Relaxed surfaces of Mo2MnSi2 (P4/mbm)

Miller indices refer to the conventional cell with roughly a = 6.3 Å, c = 3.3 Å. A slab's termination, or an adsorbate's site, needn't be the most stable one. Unless it was free, the lattice is the bulk crystal's, which may come from another functional.

A (201) slab with C added as an adsorbate (1 C, 8 Mn, 16 Mo and 16 Si atoms, net moment 1 μB), relaxed in r2SCAN with the first 20 atoms held:
41
Lattice="6.471 0 0 0 9.3136 0 0 0 22.7813" pbc="T T F"
Si 4.126 4.118 5.962
Si 5.58 8.774 5.962
Mo 4.266 1.509 6.543
Mo 5.44 6.166 6.543
Mn 6.449 3.679 6.757
Mn 3.257 8.336 6.757
Si 2.331 2.999 6.979
Si 0.905 7.656 6.979
Mo 1.124 0.829 7.15
Mo 2.112 5.486 7.15
Si 5.678 1.934 8.387
Si 4.028 6.591 8.387
Mo 4.295 4.008 8.644
Mo 5.411 8.665 8.644
Mn 3.239 1.399 8.964
Mn 6.468 6.056 8.964
Mo 1.11 3.324 9.364
Mo 2.126 7.981 9.364
Si 0.85 0.766 9.609
Si 2.386 5.423 9.609
Si 5.625 4.369 10.667
Si 4.081 9.038 10.669
Mo 5.382 1.798 10.931
Mo 4.335 6.499 10.919
Mn 3.238 3.75 11.305
Mn 6.461 8.395 11.296
Mo 1.065 5.814 11.649
Mo 2.194 1.09 11.664
Si 0.807 3.2 11.896
Si 2.404 7.877 11.891
Mo 5.369 4.293 13.127
Si 4.131 2.185 13.229
Si 5.583 6.711 13.19
Mo 4.408 8.966 13.248
Mn 3.211 6.148 13.562
Mn 0.036 1.65 13.684
Mo 2.223 3.654 13.735
Mo 0.931 8.3 13.825
Si 2.367 1.089 14.324
Si 0.891 5.679 14.361
C 5.887 0.048 14.481

A (201) slab with C added as an adsorbate (1 C, 8 Mn, 16 Mo and 16 Si atoms, net moment 1.1 μB), relaxed in r2SCAN with the first 20 atoms held:
41
Lattice="6.471 0 0 0 9.3136 0 0 0 22.7813" pbc="T T F"
Si 4.126 4.118 5.962
Si 5.58 8.774 5.962
Mo 4.266 1.509 6.543
Mo 5.44 6.166 6.543
Mn 6.449 3.679 6.757
Mn 3.257 8.336 6.757
Si 2.331 2.999 6.979
Si 0.905 7.656 6.979
Mo 1.124 0.829 7.15
Mo 2.112 5.486 7.15
Si 5.678 1.934 8.387
Si 4.028 6.591 8.387
Mo 4.295 4.008 8.644
Mo 5.411 8.665 8.644
Mn 3.239 1.399 8.964
Mn 6.468 6.056 8.964
Mo 1.11 3.324 9.364
Mo 2.126 7.981 9.364
Si 0.85 0.766 9.609
Si 2.386 5.423 9.609
Si 5.638 4.377 10.665
Si 4.085 9.029 10.679
Mo 5.366 1.825 10.938
Mo 4.336 6.462 10.923
Mn 3.261 3.729 11.298
Mn 0.009 8.389 11.315
Mo 1.04 5.791 11.637
Mo 2.177 1.119 11.652
Si 0.837 3.19 11.83
Si 2.44 7.862 11.925
Mo 4.381 8.96 13.141
Si 4.087 2.134 13.256
Mo 5.483 4.215 13.258
Si 5.56 6.78 13.264
Mn 3.213 6.038 13.523
Mn 0.009 1.513 13.69
Mo 0.988 8.267 13.765
Mo 1.985 3.527 13.857
Si 2.388 0.944 14.341
Si 0.915 5.787 14.429
C 0.282 3.96 14.754

A (201) slab with O added as an adsorbate (8 Mn, 16 Mo, 1 O and 16 Si atoms, net moment 1.1 μB), relaxed in r2SCAN with the first 20 atoms held:
41
Lattice="6.471 0 0 0 9.3136 0 0 0 22.7813" pbc="T T F"
Si 4.126 4.118 5.962
Si 5.58 8.774 5.962
Mo 4.266 1.509 6.543
Mo 5.44 6.166 6.543
Mn 6.449 3.679 6.757
Mn 3.257 8.336 6.757
Si 2.331 2.999 6.979
Si 0.905 7.656 6.979
Mo 1.124 0.829 7.15
Mo 2.112 5.486 7.15
Si 5.678 1.934 8.387
Si 4.028 6.591 8.387
Mo 4.295 4.008 8.644
Mo 5.411 8.665 8.644
Mn 3.239 1.399 8.964
Mn 6.468 6.056 8.964
Mo 1.11 3.324 9.364
Mo 2.126 7.981 9.364
Si 0.85 0.766 9.609
Si 2.386 5.423 9.609
Si 5.626 4.376 10.67
Si 4.078 9.033 10.655
Mo 5.371 1.803 10.923
Mo 4.328 6.493 10.92
Mn 3.228 3.754 11.31
Mn 0.007 8.401 11.296
Mo 2.187 1.079 11.663
Mo 1.075 5.81 11.651
Si 0.804 3.199 11.891
Si 2.438 7.884 11.926
Mo 5.373 4.292 13.13
Si 4.103 2.196 13.206
Si 5.563 6.725 13.192
Mo 4.485 9.003 13.174
Mn 0.021 1.579 13.631
Mn 3.2 6.143 13.57
Mo 2.178 3.642 13.754
Mo 0.891 8.322 13.795
Si 2.408 1.052 14.329
Si 0.877 5.695 14.347
O 5.898 0.075 14.659

A (201) slab with O added as an adsorbate (8 Mn, 16 Mo, 1 O and 16 Si atoms, net moment 0.2 μB), relaxed in r2SCAN with the first 20 atoms held:
41
Lattice="6.471 0 0 0 9.3136 0 0 0 22.7813" pbc="T T F"
Si 4.126 4.118 5.962
Si 5.58 8.774 5.962
Mo 4.266 1.509 6.543
Mo 5.44 6.166 6.543
Mn 6.449 3.679 6.757
Mn 3.257 8.336 6.757
Si 2.331 2.999 6.979
Si 0.905 7.656 6.979
Mo 1.124 0.829 7.15
Mo 2.112 5.486 7.15
Si 5.678 1.934 8.387
Si 4.028 6.591 8.387
Mo 4.295 4.008 8.644
Mo 5.411 8.665 8.644
Mn 3.239 1.399 8.964
Mn 6.468 6.056 8.964
Mo 1.11 3.324 9.364
Mo 2.126 7.981 9.364
Si 0.85 0.766 9.609
Si 2.386 5.423 9.609
Si 5.625 4.382 10.668
Si 4.082 9.037 10.68
Mo 5.366 1.824 10.927
Mo 4.336 6.473 10.917
Mn 3.226 3.743 11.291
Mn 6.467 8.397 11.305
Mo 1.071 5.771 11.644
Mo 2.168 1.141 11.656
Si 0.786 3.21 11.904
Si 2.44 7.871 11.894
Mo 5.297 4.318 13.114
Mo 4.371 8.97 13.146
Si 4.133 2.144 13.213
Si 5.527 6.783 13.288
Mn 3.181 6.143 13.558
Mn 0.046 1.543 13.703
Mo 0.979 8.239 13.716
Mo 2.195 3.647 13.76
Si 2.413 0.815 14.349
Si 0.852 5.669 14.31
O 1.657 2.14 15.066

A (201) slab (8 Mn, 16 Mo and 16 Si atoms), relaxed in r2SCAN with the first 20 atoms held:
40
Lattice="6.471 0 0 0 9.3136 0 0 0 22.7813" pbc="T T F"
Si 4.126 4.118 5.962
Si 5.58 8.774 5.962
Mo 4.266 1.509 6.543
Mo 5.44 6.166 6.543
Mn 6.449 3.679 6.757
Mn 3.257 8.336 6.757
Si 2.331 2.999 6.979
Si 0.905 7.656 6.979
Mo 1.124 0.829 7.15
Mo 2.112 5.486 7.15
Si 5.678 1.934 8.387
Si 4.028 6.591 8.387
Mo 4.295 4.008 8.644
Mo 5.411 8.665 8.644
Mn 3.239 1.399 8.964
Mn 6.468 6.056 8.964
Mo 1.11 3.324 9.364
Mo 2.126 7.981 9.364
Si 0.85 0.766 9.609
Si 2.386 5.423 9.609
Si 5.621 4.373 10.673
Si 4.085 9.03 10.673
Mo 5.36 1.816 10.918
Mo 4.346 6.472 10.918
Mn 3.232 3.741 11.317
Mn 0.004 8.399 11.319
Mo 2.175 1.131 11.637
Mo 1.061 5.786 11.638
Si 0.792 3.203 11.894
Si 2.444 7.86 11.895
Mo 5.347 4.308 13.134
Mo 4.359 8.965 13.134
Si 4.141 2.139 13.303
Si 5.567 6.795 13.299
Mn 0.022 1.462 13.529
Mn 3.214 6.118 13.527
Mo 2.204 3.63 13.738
Mo 1.032 8.287 13.739
Si 2.346 1.02 14.321
Si 0.89 5.678 14.321
